Relaxed crystal structures

LuWO4Cl (C2/m), relaxed in PBE:
{"group": "C2/m", "cell": {"a": 10.181, "b": 7.26, "c": 6.941, "beta": 108.22}, "sites": [["Lu", "4i", 0.2215, 0, 0.124], ["W", "4i", 0.1371, 0.5, 0.2659], ["Cl", "4i", 0.9851, 0, 0.227], ["O", "8j", 0.1994, 0.3047, 0.1595], ["O", "4i", 0.9529, 0.5, 0.1942], ["O", "4i", 0.205, 0.5, 0.5338]]}

DyOCl (P4/nmm), relaxed in PBE:
{"group": "P4/nmm", "origin": 2, "cell": {"a": 3.906, "c": 6.746}, "sites": [["Dy", "2c", 0.25, 0.25, 0.1664], ["O", "2a", 0.75, 0.25, 0], ["Cl", "2c", 0.25, 0.25, 0.6292]]}

TbDyO2Cl2 (Pmma), relaxed in PBE:
{"group": "Pmma", "cell": {"a": 5.543, "b": 5.543, "c": 6.745}, "sites": [["Tb", "2e", 0.25, 0, 0.1687], ["Dy", "2f", 0.25, 0.5, 0.8346], ["O", "4g", 0, 0.2509, 0], ["Cl", "2e", 0.25, 0, 0.6293], ["Cl", "2f", 0.25, 0.5, 0.3717]]}

SmTmO2Cl2 (Pmma), relaxed in PBE:
{"group": "Pmma", "cell": {"a": 5.553, "b": 5.557, "c": 6.786}, "sites": [["Sm", "2e", 0.25, 0, 0.1778], ["Tm", "2f", 0.25, 0.5, 0.8455], ["O", "4g", 0, 0.2563, 0], ["Cl", "2e", 0.25, 0, 0.6331], ["Cl", "2f", 0.25, 0.5, 0.3739]]}

TbDy2O3Cl3 (Cmme), relaxed in PBE:
{"group": "Cmme", "cell": {"a": 16.609, "b": 5.536, "c": 6.748}, "sites": [["Tb", "4g", 0, 0.25, 0.1688], ["Dy", "8n", 0.3332, 0.25, 0.1658], ["O", "4a", 0.25, 0, 0], ["O", "8h", 0.0837, 0, 0], ["Cl", "4g", 0, 0.25, 0.6294], ["Cl", "8n", 0.3332, 0.25, 0.6289]]}

Ba3Lu2O5Cl2 (I4/mmm), relaxed in PBE:
{"group": "I4/mmm", "cell": {"a": 4.381, "c": 25.043}, "sites": [["Ba", "2b", 0, 0, 0.5], ["Ba", "4e", 0, 0, 0.3397], ["Lu", "4e", 0, 0, 0.0836], ["O", "2a", 0, 0, 0], ["O", "8g", 0, 0.5, 0.0947], ["Cl", "4e", 0, 0, 0.2037]]}
